Relaxed structures from a DFT study of an O vacancy in amorphous In-Ga oxide (In:Ga = 1:2)

They can include metastable forms and reference structures, such as a clean host or a free molecule. Learned potentials proposed many of the starting structures, and made any amorphous part.

A periodic cell (Ga48In24O107, charge +2), relaxed in HSE06:
179
Lattice="13.1128 0 0 0 13.1128 0 0 0 13.1128" pbc="T T T"
Ga 6.229 8.597 0.085
Ga 2.04 6.978 0.246
In 6.907 5.085 0.327
In 11.666 10.569 0.344
O 1.967 11.072 0.34
O 12.308 12.521 0.265
O 7.947 3.246 0.52
O 10.53 4.2 0.562
O 3.297 5.683 0.566
O 11.294 7.165 0.59
Ga 0.994 12.674 0.616
In 12.51 3.769 0.692
O 2.933 2.706 0.95
O 7.769 8.868 1.024
O 6.144 0.692 1.075
Ga 4.463 1.632 1.119
In 9.271 7.445 1.081
O 4.729 8.787 1.121
In 10.89 0.744 1.264
In 3.961 10.845 1.263
O 1.091 7.831 1.539
O 10.248 9.728 1.515
O 12.595 1.93 1.614
In 8.461 10.876 1.729
Ga 9.175 3.763 1.812
Ga 12.586 6.986 1.864
In 3.775 4.354 2.125
O 12.945 5.205 2.1
O 8.221 5.383 2.068
O 5.502 5.809 2.217
O 3.922 13.079 2.152
O 9.652 12.569 2.338
O 5.91 11.159 2.406
O 1.05 13.088 2.401
O 9.845 2.252 2.532
Ga 4.78 7.576 2.566
O 12.693 10.437 2.645
O 4.906 2.7 2.676
Ga 5.746 12.971 2.697
O 9.918 7.643 3.036
O 2.904 10.498 3.028
In 1.339 9.162 3.098
Ga 11.013 9.215 3.14
Ga 0.104 1.4 3.31
O 3.158 7.394 3.343
O 12.451 7.996 3.447
Ga 6.807 5.357 3.531
O 2.305 4 3.574
Ga 0.579 4.571 3.597
O 8.125 10.241 3.711
In 2.538 12.475 3.661
O 5.962 8.355 3.767
O 11.839 0.265 3.917
Ga 6.291 10.144 3.921
O 7.143 3.604 4
Ga 12.303 11.603 4.05
In 9.771 0.828 4.053
O 12.698 3.096 4.08
O 5.999 0.597 4.327
Ga 5.732 2.439 4.419
Ga 9.558 6.58 4.46
O 10.789 10.534 4.495
O 1.613 1.29 4.622
O 10.003 4.788 4.631
O 7.759 6.475 4.649
O 0.426 5.8 4.87
Ga 2.547 2.823 5.009
O 5.377 5.791 4.97
Ga 9.065 11.058 5.032
O 8.474 12.775 5.128
Ga 11.321 3.584 5.206
Ga 3.06 7.444 5.165
O 1.528 8.565 5.196
O 0.618 11.551 5.213
O 4.298 3.178 5.433
Ga 6.248 7.405 5.433
In 12.594 7.494 5.529
O 5.954 10.973 5.491
O 10.057 2.282 5.556
O 3.117 12.398 5.595
In 8.409 3.533 5.658
O 10.489 7.517 5.73
O 4.545 8.212 5.975
Ga 6.936 0.184 6.217
O 6.797 2.105 6.245
Ga 4.336 4.938 6.218
O 2.774 5.937 6.189
Ga 4.485 11.507 6.406
In 1.351 0.024 6.524
Ga 0.981 5.206 6.548
O 1.784 3.541 6.556
O 12.239 4.226 6.638
In 1.145 10.001 6.671
O 9.048 10.196 6.674
O 12.297 9.181 6.752
O 7.247 7.867 6.942
Ga 10.488 8.995 6.897
O 7.734 4.634 7.213
O 5.193 12.963 7.281
O 13.086 1.302 7.437
O 0.075 6.565 7.403
O 3.378 10.342 7.415
O 10.754 12.648 7.481
Ga 4.518 8.813 7.7
O 7.772 12.565 7.733
Ga 7.592 9.488 7.779
O 2.565 1.295 7.946
O 4.954 4.739 7.904
Ga 1.205 2.548 8.013
In 8.494 6.338 7.998
In 6.343 3.217 8.145
O 1.079 11.628 8.072
O 9.661 8.015 8.259
O 5.874 9.935 8.274
Ga 11.534 0.868 8.364
Ga 11.738 4.18 8.369
Ga 9.422 11.751 8.369
Ga 4.118 0.591 8.586
O 1.486 8.974 8.556
O 10.068 4.954 8.714
O 4.412 7.338 8.718
O 8.065 2.262 8.804
O 10.98 2.532 8.868
Ga 0.26 7.638 8.855
O 10.914 10.388 8.916
O 0.393 3.868 9.018
O 8.407 10.268 9.242
Ga 2.433 10.764 9.215
Ga 9.375 3.331 9.33
O 5.399 1.614 9.404
In 7.327 0.451 9.507
Ga 5.404 5.791 9.473
In 12.628 11.292 9.485
O 7.186 6.594 9.658
Ga 10.28 8.868 9.768
O 3.556 12.398 9.856
O 11.963 8.083 9.977
O 11.993 0.065 10.068
O 1.213 6.604 10.068
O 3.62 9.683 10.147
O 9.193 12.718 10.06
O 6.053 4.058 10.162
In 3.008 7.659 10.221
In 5.445 10.48 10.273
O 1.17 10.881 10.65
O 6.545 12.093 10.775
In 0.766 4.702 10.921
O 4.226 6.101 10.895
O 9.25 3.526 11.148
Ga 5.594 2.588 11.203
O 11.691 5.33 11.156
Ga 7.758 7.336 11.245
O 9.229 8.543 11.239
O 2.713 3.701 11.286
In 8.411 10.667 11.339
Ga 10.587 12.918 11.253
O 6.63 9.265 11.503
O 7.087 1.401 11.604
Ga 3.503 12.912 11.664
O 10.446 11.16 11.841
In 12.314 7.264 11.851
Ga 10.145 4.909 11.994
O 4.421 1.377 12.13
Ga 3.919 4.833 12.116
O 0.366 3.05 12.203
O 2.463 8.33 12.182
Ga 1.427 9.856 12.166
Ga 8.59 2.216 12.285
O 1.936 0.518 12.402
O 8.824 6.136 12.43
O 10.024 1.073 12.499
Ga 2.076 2.397 12.47
O 6.424 6.883 12.54
O 12.851 9.236 12.492
O 4.656 11.761 12.593
Ga 6.386 12.812 12.587
O 0.665 5.972 12.675
O 5.327 3.844 12.778
O 7.769 11.667 13.075

A periodic cell (Ga48In24O107, charge +2), relaxed in r2SCAN:
179
Lattice="13.1128 0 0 0 13.1128 0 0 0 13.1128" pbc="T T T"
O 12.303 12.567 0.036
O 7.799 11.768 0.106
In 11.538 10.603 0.301
O 1.95 11.075 0.307
In 6.988 5.088 0.395
Ga 2.024 6.953 0.354
O 10.684 4.075 0.499
O 8.022 3.236 0.59
O 3.418 5.801 0.647
O 11.343 7.187 0.571
Ga 0.962 12.653 0.595
In 12.757 3.971 0.674
Ga 4.782 2.287 0.887
O 3.032 2.926 0.914
O 5.98 0.828 1.062
In 11.152 0.977 1.134
In 9.308 7.401 1.087
O 7.596 8.621 1.065
O 4.684 8.769 1.102
In 3.896 10.849 1.27
O 10.028 9.74 1.452
O 12.868 2.079 1.677
O 1.107 7.744 1.699
In 8.091 10.563 1.734
Ga 9.333 3.779 1.806
Ga 12.523 7.042 1.964
O 8.421 5.411 2.067
O 5.752 5.934 2.177
O 12.757 5.258 2.284
O 12.491 10.358 2.295
O 3.711 12.809 2.268
In 3.789 4.73 2.436
O 5.958 11.216 2.432
O 9.972 2.24 2.513
O 10.639 12.629 2.542
O 0.686 12.836 2.455
O 5.032 3.036 2.644
Ga 4.877 7.632 2.568
Ga 5.49 13.052 2.635
O 9.992 7.648 3.042
O 2.839 10.302 2.989
In 1.112 9.283 3.119
Ga 10.939 9.288 3.095
Ga 0.235 1.493 3.396
O 3.414 6.865 3.375
Ga 6.967 5.398 3.535
O 12.428 8.103 3.544
Ga 12.176 11.842 3.459
O 2.26 3.978 3.613
Ga 0.566 4.62 3.687
O 5.879 8.514 3.846
O 8.08 10.211 3.794
In 2.338 12.295 3.773
O 7.288 3.636 3.97
In 10.01 0.898 4.12
Ga 6.233 10.3 4.054
O 5.927 0.677 4.235
O 12.741 3.13 4.209
O 1.798 1.229 4.443
Ga 5.801 2.529 4.366
O 10.812 10.609 4.412
O 12.111 0.455 4.479
Ga 9.645 6.658 4.539
O 7.825 6.637 4.588
O 10.047 4.854 4.711
O 0.407 11.353 4.818
Ga 2.585 2.771 5.017
O 0.496 5.837 4.975
O 5.507 5.759 5.001
Ga 9.127 11.097 4.995
O 8.53 12.829 4.969
Ga 3.096 7.349 5.156
O 1.629 8.512 5.157
Ga 11.368 3.662 5.306
O 4.343 3.196 5.404
Ga 6.273 7.441 5.425
In 12.681 7.542 5.625
O 6.014 11.267 5.578
O 2.879 11.592 5.6
O 10.139 2.323 5.653
In 8.459 3.514 5.694
O 10.535 7.59 5.854
O 4.55 8.191 6.026
Ga 6.899 0.131 6.056
O 6.829 2.088 6.171
Ga 4.402 4.927 6.231
O 2.821 5.878 6.242
In 12.92 12.8 6.325
In 1.485 10.132 6.5
Ga 4.428 11.546 6.499
O 1.797 3.428 6.566
O 12.263 4.308 6.729
Ga 1.018 5.145 6.656
O 9.153 10.338 6.709
O 7.247 7.92 6.935
O 12.463 9.214 6.859
Ga 10.633 9.136 6.986
O 4.975 0.02 7.191
O 7.711 4.69 7.159
O 10.998 12.76 7.388
O 0.157 6.578 7.496
O 13.042 1.348 7.573
O 7.814 12.621 7.62
O 3.596 10.326 7.689
Ga 4.715 8.757 7.772
O 0.937 11.663 7.847
O 4.965 4.718 7.935
In 8.53 6.387 7.925
Ga 7.787 9.44 7.921
Ga 1.284 2.47 8.093
In 6.364 3.203 8.075
Ga 9.511 11.824 8.225
O 9.504 8.219 8.283
O 6.054 9.863 8.431
Ga 11.802 4.304 8.48
Ga 11.505 0.974 8.614
O 1.599 9.017 8.552
Ga 4.078 0.647 8.674
O 8.138 2.329 8.703
O 10.073 5.053 8.706
O 4.446 7.303 8.79
Ga 0.256 7.79 8.841
O 10.961 10.45 8.752
O 2.658 1.682 8.884
O 0.489 3.97 8.969
O 11.036 2.668 9.051
O 5.564 1.557 9.348
Ga 9.37 3.432 9.332
O 8.551 10.439 9.338
Ga 2.51 10.635 9.269
In 12.708 11.277 9.4
In 7.469 0.477 9.452
Ga 5.425 5.767 9.516
O 7.235 6.569 9.618
O 9.524 13.092 9.734
Ga 10.226 9.058 9.812
O 11.902 8.209 9.941
O 3.715 12.313 9.916
O 12.127 0.037 10.135
O 6.128 4.066 10.164
O 1.082 6.764 10.232
In 3.024 7.637 10.299
In 5.382 10.643 10.321
O 3.626 9.649 10.394
O 1.211 10.903 10.614
O 6.744 12.123 10.811
In 0.849 4.694 10.895
Ga 5.622 2.551 11.042
O 4.239 6.059 10.957
O 11.754 5.353 11.076
O 9.226 3.578 11.155
Ga 7.876 7.176 11.218
Ga 10.648 12.914 11.236
O 2.752 3.776 11.334
O 9.181 8.539 11.267
In 8.295 10.61 11.464
O 7.123 1.425 11.624
O 6.526 9.38 11.577
O 10.353 11.139 11.712
Ga 3.524 12.971 11.696
In 12.417 7.283 11.791
O 4.397 1.498 11.987
Ga 10.259 4.873 11.986
O 0.392 3.007 12.168
Ga 3.944 4.828 12.246
Ga 1.405 9.859 12.151
Ga 8.623 2.248 12.295
O 2.367 8.284 12.259
O 8.909 6.08 12.439
O 6.45 6.781 12.408
O 12.803 9.281 12.45
O 1.986 0.54 12.497
O 10.022 1.05 12.487
Ga 2.138 2.421 12.495
O 4.716 11.829 12.598
Ga 6.405 12.889 12.617
O 5.407 3.785 12.846
O 0.674 5.837 12.805
Ga 6.105 8.455 13.094

A periodic cell (Ga48In24O107, charge +2), relaxed in HSE06:
179
Lattice="13.1128 0 0 0 13.1128 0 0 0 13.1128" pbc="T T T"
O 7.79 11.748 0.099
O 12.305 12.556 0.052
In 11.541 10.601 0.303
O 1.957 11.088 0.284
In 6.982 5.095 0.407
Ga 2.02 6.958 0.36
O 10.688 4.092 0.512
O 8.023 3.251 0.567
O 11.34 7.201 0.588
Ga 0.963 12.654 0.596
In 12.747 3.952 0.682
O 3.401 5.794 0.656
Ga 4.793 2.309 0.894
O 3.046 2.934 0.9
O 5.959 0.832 1.058
In 11.141 0.96 1.132
In 9.309 7.383 1.105
O 7.627 8.626 1.065
O 4.716 8.787 1.117
In 3.89 10.863 1.278
O 10.041 9.757 1.458
O 12.83 2.075 1.687
O 1.108 7.748 1.702
In 8.105 10.563 1.726
Ga 9.324 3.771 1.792
Ga 12.532 7.04 1.964
O 8.413 5.402 2.061
O 5.754 5.951 2.185
O 12.807 5.259 2.259
O 12.498 10.36 2.298
O 3.71 12.799 2.298
In 3.79 4.753 2.447
O 5.958 11.229 2.432
O 9.938 2.224 2.492
O 10.644 12.638 2.548
O 0.688 12.847 2.453
O 5.028 3.065 2.646
Ga 4.892 7.651 2.583
Ga 5.487 13.058 2.635
O 9.989 7.653 3.044
O 2.805 10.316 2.963
In 1.105 9.281 3.114
Ga 10.944 9.291 3.09
Ga 0.224 1.495 3.399
O 3.435 6.877 3.387
Ga 6.957 5.406 3.544
O 12.426 8.101 3.534
Ga 12.175 11.847 3.453
O 2.266 3.996 3.618
Ga 0.571 4.626 3.687
O 8.078 10.246 3.78
In 2.321 12.295 3.78
O 5.873 8.538 3.874
O 7.273 3.648 3.985
In 10.006 0.907 4.106
Ga 6.24 10.323 4.051
O 5.944 0.696 4.22
O 12.734 3.146 4.2
O 1.796 1.246 4.431
Ga 5.791 2.539 4.366
O 10.806 10.615 4.394
O 12.098 0.469 4.477
Ga 9.64 6.658 4.535
O 7.822 6.648 4.577
O 10.038 4.856 4.706
O 0.398 11.39 4.811
Ga 2.576 2.783 5.019
O 0.474 5.84 4.971
O 5.519 5.764 5.014
Ga 9.134 11.105 4.99
O 8.547 12.837 4.972
O 1.63 8.524 5.146
Ga 3.098 7.362 5.162
Ga 11.363 3.675 5.3
O 4.335 3.203 5.403
Ga 6.278 7.446 5.436
O 10.13 2.338 5.624
In 12.684 7.554 5.619
O 6.004 11.293 5.57
O 2.877 11.545 5.579
In 8.453 3.514 5.684
O 10.542 7.572 5.844
Ga 6.906 0.132 6.046
O 4.554 8.171 6.053
O 6.829 2.087 6.176
Ga 4.404 4.932 6.23
O 2.821 5.874 6.224
In 12.882 12.814 6.318
In 1.439 10.15 6.482
Ga 4.413 11.545 6.494
O 1.779 3.437 6.567
Ga 1.013 5.157 6.643
O 12.249 4.325 6.728
O 9.156 10.33 6.699
O 12.428 9.259 6.769
O 7.271 7.902 6.94
Ga 10.62 9.122 6.955
O 4.937 0.017 7.189
O 7.759 4.662 7.184
O 10.989 12.751 7.41
O 0.185 6.604 7.48
O 13.031 1.352 7.576
O 7.81 12.623 7.613
O 3.608 10.329 7.702
Ga 4.698 8.743 7.795
O 0.89 11.695 7.798
O 5 4.717 7.92
In 8.537 6.374 7.943
Ga 7.792 9.427 7.92
Ga 1.274 2.474 8.095
In 6.37 3.187 8.071
Ga 9.506 11.811 8.237
O 9.521 8.205 8.272
O 6.057 9.822 8.445
Ga 11.788 4.274 8.472
O 1.541 9.072 8.495
Ga 11.509 0.964 8.623
Ga 4.062 0.634 8.681
O 8.118 2.319 8.746
O 10.078 5.043 8.733
O 4.441 7.284 8.812
O 10.975 10.432 8.787
O 2.647 1.678 8.87
Ga 0.309 7.761 8.866
O 11.011 2.65 9.031
O 0.462 3.958 8.989
O 5.561 1.536 9.337
Ga 9.36 3.425 9.337
O 8.544 10.442 9.315
Ga 2.52 10.588 9.269
In 7.457 0.456 9.443
In 12.723 11.288 9.371
Ga 5.439 5.744 9.518
O 7.25 6.541 9.632
O 9.5 13.068 9.747
Ga 10.268 9.014 9.796
O 11.933 8.154 9.947
O 3.712 12.303 9.93
O 12.108 0.018 10.139
O 6.115 4.037 10.155
O 1.16 6.751 10.218
In 5.389 10.632 10.31
In 3.087 7.601 10.371
O 3.646 9.616 10.379
O 1.213 10.877 10.589
O 6.733 12.114 10.806
In 0.84 4.699 10.902
Ga 5.621 2.522 11.023
O 4.3 6.043 10.994
O 11.762 5.355 11.107
O 9.243 3.565 11.161
Ga 7.898 7.163 11.222
O 9.181 8.539 11.227
Ga 10.629 12.902 11.237
O 2.741 3.799 11.335
In 8.3 10.607 11.439
O 7.112 1.409 11.634
O 6.529 9.399 11.589
O 10.331 11.147 11.747
Ga 3.524 12.975 11.701
In 12.404 7.28 11.817
O 4.37 1.519 11.967
Ga 10.262 4.864 11.992
Ga 1.398 9.863 12.148
O 0.411 3.026 12.187
Ga 8.615 2.239 12.288
Ga 3.943 4.811 12.268
O 2.375 8.297 12.276
O 8.933 6.087 12.442
O 6.49 6.798 12.431
O 12.8 9.283 12.446
O 1.987 0.546 12.501
O 10.02 1.049 12.489
Ga 2.156 2.423 12.485
O 4.711 11.847 12.616
Ga 6.404 12.873 12.624
O 0.672 5.868 12.789
O 5.415 3.796 12.861
Ga 6.131 8.471 13.106

A periodic cell (Ga48In24O107), relaxed in r2SCAN:
179
Lattice="13.1128 0 0 0 13.1128 0 0 0 13.1128" pbc="T T T"
O 7.697 11.734 0.021
Ga 6.172 8.595 0.071
Ga 2.096 7 0.191
O 12.582 12.558 0.169
In 11.751 10.681 0.429
O 2.019 10.992 0.431
In 7.036 5.077 0.458
O 11.387 7.216 0.496
In 12.841 3.834 0.632
O 10.763 4.152 0.586
O 3.425 5.816 0.593
O 8.071 3.212 0.683
Ga 1.262 12.694 0.846
O 3.006 2.761 0.931
In 9.382 7.68 0.935
O 7.753 8.97 0.943
O 5.789 0.687 1.076
In 11.296 0.902 1.131
O 4.71 8.804 1.154
O 1.108 7.873 1.442
In 3.979 10.969 1.354
O 10.215 9.772 1.489
Ga 4.137 1.441 1.591
O 13.024 1.982 1.666
Ga 12.625 6.996 1.821
In 8.449 10.935 1.786
Ga 9.394 3.781 1.885
O 3.221 12.988 1.933
In 3.866 4.373 2.094
O 13.018 5.238 2.131
O 8.318 5.324 2.193
O 5.559 5.836 2.282
O 10.156 2.233 2.475
O 12.684 10.259 2.471
O 5.832 11.291 2.472
O 10.864 12.474 2.476
O 8.274 12.939 2.498
Ga 4.76 7.625 2.62
O 0.735 12.757 2.7
Ga 6.489 13.081 2.662
O 4.712 2.614 2.943
O 9.972 7.644 2.943
In 1.388 9.084 3.104
Ga 11.078 9.211 3.123
O 2.926 10.412 3.107
O 3.142 7.374 3.413
Ga 0.233 1.426 3.461
O 12.5 7.927 3.457
Ga 12.33 11.797 3.542
O 2.408 4.128 3.603
Ga 0.655 4.601 3.628
Ga 6.828 5.364 3.626
O 5.912 8.474 3.816
O 8.106 10.198 3.774
In 9.773 0.703 3.868
Ga 6.252 10.279 3.981
In 2.538 12.351 4.011
O 12.773 3.13 4.11
O 7.084 3.597 4.068
O 6.009 0.578 4.328
Ga 9.55 6.55 4.338
O 1.857 1.326 4.431
O 12.059 0.409 4.525
O 10.004 4.752 4.5
O 10.87 10.506 4.476
Ga 5.731 2.399 4.59
O 7.756 6.574 4.652
Ga 2.653 2.857 4.97
O 0.436 5.752 4.956
O 5.358 5.888 5.033
Ga 9.153 11.01 5.023
Ga 11.306 3.542 5.139
O 0.546 11.433 5.135
O 1.487 8.506 5.246
Ga 3.061 7.446 5.261
O 8.643 12.735 5.262
O 10.053 2.215 5.426
In 12.599 7.447 5.547
Ga 6.219 7.521 5.468
O 4.343 3.212 5.604
O 5.965 11.187 5.555
In 8.425 3.419 5.686
O 10.46 7.465 5.68
O 4.508 8.339 6.029
Ga 4.2 11.771 6.001
Ga 6.891 13.109 6.14
O 6.827 2.017 6.285
Ga 4.336 5.001 6.282
O 2.737 5.932 6.291
In 12.764 12.837 6.421
O 1.744 3.434 6.502
O 12.148 4.149 6.633
Ga 0.927 5.099 6.637
In 1.147 10.016 6.659
O 9.136 10.255 6.749
O 7.28 7.98 6.94
Ga 10.461 8.912 6.855
O 12.286 9.064 6.91
O 4.933 0.006 7.056
O 7.696 4.678 7.109
O 3.285 10.549 7.268
O 13.049 6.453 7.466
O 10.95 12.793 7.536
O 13.043 1.319 7.689
O 7.765 12.488 7.743
Ga 4.466 9.018 7.774
Ga 7.586 9.589 7.845
O 4.981 4.78 7.946
In 8.492 6.368 7.916
Ga 1.291 2.489 8.046
In 6.369 3.241 8.134
O 0.859 11.62 8.066
O 9.661 8.034 8.278
O 5.899 10.049 8.336
Ga 9.51 11.777 8.333
Ga 11.76 4.274 8.393
O 1.497 8.915 8.508
Ga 4.137 0.697 8.565
O 4.403 7.363 8.592
O 10.046 5.012 8.707
Ga 11.535 0.961 8.768
O 2.694 1.712 8.782
O 8.164 2.354 8.765
Ga 0.118 7.72 8.764
O 0.474 3.996 8.888
O 10.927 10.538 9.003
O 11.061 2.664 9.147
Ga 2.455 10.923 9.079
O 5.577 1.584 9.319
O 8.496 10.27 9.341
Ga 9.397 3.425 9.445
Ga 5.409 5.89 9.436
In 7.43 0.514 9.476
O 7.224 6.604 9.636
In 12.69 11.218 9.726
Ga 10.171 9 9.775
O 3.667 9.667 9.783
O 3.683 12.357 9.778
O 9.432 13.028 9.842
O 11.882 8.213 9.948
O 1.044 6.731 10.122
In 2.927 7.7 10.059
O 6.075 4.114 10.162
O 12.077 0.032 10.301
In 5.342 10.677 10.326
O 1.382 10.953 10.667
In 0.853 4.705 10.849
O 6.715 12.133 10.774
O 4.303 6.307 10.886
O 11.743 5.341 11.098
Ga 5.579 2.662 11.176
O 9.23 3.571 11.263
O 2.826 3.963 11.307
Ga 7.822 7.182 11.268
O 9.18 8.508 11.305
Ga 10.539 12.882 11.316
O 6.458 9.351 11.525
In 8.275 10.558 11.497
Ga 3.451 12.974 11.566
O 7.051 1.456 11.694
O 4.163 1.584 11.726
In 12.446 7.305 11.745
O 10.328 11.169 11.939
O 0.554 2.997 12.099
Ga 10.28 4.896 12.071
Ga 4.087 5.024 12.12
O 2.473 8.343 12.081
Ga 1.475 9.893 12.196
Ga 2.377 2.413 12.312
O 12.832 9.379 12.327
Ga 8.599 2.214 12.389
O 1.989 0.517 12.471
O 8.911 6.097 12.499
O 4.65 11.826 12.462
O 10.04 1.058 12.557
O 6.503 6.868 12.584
Ga 6.347 12.876 12.584
O 0.718 5.911 12.698
O 5.422 3.951 12.802

A periodic cell (Ga48In24O107), relaxed in HSE06:
179
Lattice="13.1128 0 0 0 13.1128 0 0 0 13.1128" pbc="T T T"
O 7.688 11.708 0.012
Ga 6.189 8.6 0.07
Ga 2.108 7.015 0.195
O 12.562 12.543 0.186
In 11.745 10.666 0.422
O 2.03 11.011 0.407
In 7.021 5.079 0.46
O 11.39 7.231 0.511
O 10.749 4.156 0.6
O 3.415 5.803 0.592
O 8.063 3.222 0.65
In 12.802 3.802 0.656
Ga 1.242 12.687 0.839
O 3.031 2.762 0.932
O 7.773 8.957 0.936
In 9.392 7.675 0.951
O 5.799 0.685 1.08
In 11.267 0.881 1.137
O 4.738 8.811 1.161
In 3.975 10.986 1.357
O 1.129 7.868 1.463
O 10.219 9.781 1.496
Ga 4.154 1.444 1.603
O 12.975 1.969 1.679
Ga 12.644 6.997 1.816
In 8.441 10.919 1.777
Ga 9.366 3.765 1.871
O 3.247 12.995 1.956
In 3.853 4.377 2.102
O 13.045 5.235 2.103
O 8.293 5.301 2.187
O 5.548 5.837 2.288
O 10.112 2.215 2.46
O 12.685 10.267 2.476
O 5.817 11.295 2.479
O 10.87 12.491 2.506
O 8.274 12.908 2.496
Ga 4.774 7.635 2.626
O 0.744 12.765 2.696
Ga 6.494 13.072 2.66
O 4.721 2.633 2.938
O 9.969 7.645 2.946
In 1.384 9.098 3.102
Ga 11.08 9.214 3.123
O 2.903 10.428 3.085
O 3.16 7.391 3.417
O 12.499 7.93 3.446
Ga 0.223 1.428 3.468
Ga 12.34 11.803 3.546
O 2.396 4.128 3.601
Ga 0.648 4.606 3.62
Ga 6.823 5.367 3.625
O 5.909 8.485 3.835
O 8.095 10.21 3.767
In 9.766 0.7 3.868
Ga 6.248 10.289 3.984
In 2.546 12.365 4.002
O 12.757 3.144 4.099
O 7.077 3.606 4.086
O 6.029 0.593 4.321
Ga 9.551 6.553 4.343
O 1.848 1.341 4.428
O 12.071 0.415 4.535
O 9.997 4.76 4.513
O 10.858 10.504 4.467
Ga 5.725 2.404 4.589
O 7.757 6.58 4.638
O 0.419 5.761 4.941
Ga 2.635 2.868 4.978
O 5.374 5.887 5.035
Ga 9.149 11.008 5.016
Ga 11.3 3.555 5.142
O 0.534 11.444 5.142
O 1.494 8.522 5.235
Ga 3.066 7.459 5.255
O 8.644 12.733 5.253
O 10.045 2.226 5.407
Ga 6.228 7.516 5.472
In 12.609 7.466 5.538
O 5.956 11.204 5.549
O 4.33 3.218 5.593
In 8.418 3.416 5.68
O 10.477 7.466 5.666
O 4.514 8.32 6.044
Ga 4.192 11.774 6.007
Ga 6.889 13.11 6.135
O 6.822 2.023 6.289
Ga 4.342 5.003 6.271
O 2.744 5.93 6.261
In 12.764 12.845 6.419
O 1.728 3.45 6.51
O 12.143 4.168 6.634
Ga 0.93 5.12 6.614
In 1.136 10.023 6.651
O 9.131 10.241 6.738
Ga 10.459 8.906 6.837
O 12.275 9.089 6.865
O 7.288 7.96 6.95
O 4.921 0.005 7.06
O 7.751 4.653 7.138
O 3.288 10.54 7.268
O 13.095 6.488 7.443
O 10.966 12.767 7.554
O 13.044 1.316 7.691
O 7.774 12.498 7.734
Ga 4.465 9.01 7.777
Ga 7.592 9.571 7.845
O 5.022 4.794 7.92
In 8.499 6.356 7.939
Ga 1.281 2.501 8.054
In 6.374 3.232 8.135
O 0.866 11.629 8.051
O 9.67 8.026 8.266
O 5.905 10.027 8.341
Ga 9.505 11.765 8.342
Ga 11.754 4.245 8.391
O 1.487 8.948 8.498
Ga 4.128 0.69 8.571
O 4.404 7.364 8.612
O 2.694 1.719 8.749
O 10.061 5.008 8.735
Ga 11.539 0.953 8.765
O 8.144 2.349 8.805
Ga 0.162 7.707 8.782
O 0.445 3.979 8.925
O 10.934 10.528 9.03
O 11.035 2.645 9.115
Ga 2.447 10.898 9.075
O 5.577 1.571 9.311
O 8.5 10.271 9.324
Ga 9.389 3.423 9.445
Ga 5.415 5.878 9.436
In 7.42 0.497 9.466
O 7.237 6.581 9.649
In 12.695 11.248 9.685
Ga 10.198 8.975 9.764
O 3.67 9.666 9.794
O 3.662 12.354 9.786
O 9.415 13.006 9.848
O 11.9 8.175 9.95
O 6.053 4.097 10.143
O 1.1 6.719 10.102
In 2.962 7.696 10.091
O 12.06 0.029 10.302
In 5.346 10.671 10.317
O 1.354 10.934 10.648
O 6.706 12.127 10.766
In 0.846 4.718 10.869
O 4.323 6.295 10.893
O 11.751 5.346 11.136
Ga 5.578 2.65 11.168
O 9.248 3.563 11.264
O 2.809 3.97 11.316
Ga 7.84 7.172 11.274
O 9.177 8.509 11.273
Ga 10.525 12.871 11.315
O 6.457 9.367 11.53
In 8.276 10.554 11.477
Ga 3.45 12.983 11.571
O 7.042 1.445 11.696
O 4.145 1.596 11.705
In 12.437 7.307 11.762
O 10.312 11.17 11.955
O 0.559 3.025 12.135
Ga 10.278 4.892 12.08
Ga 4.08 5.014 12.122
O 2.485 8.36 12.09
Ga 1.472 9.9 12.188
Ga 2.378 2.422 12.326
Ga 8.593 2.208 12.374
O 12.84 9.365 12.353
O 1.991 0.526 12.488
O 8.928 6.107 12.506
O 4.649 11.847 12.471
O 10.033 1.05 12.557
O 6.527 6.874 12.589
Ga 6.349 12.863 12.587
O 0.725 5.964 12.68
O 5.433 3.959 12.78
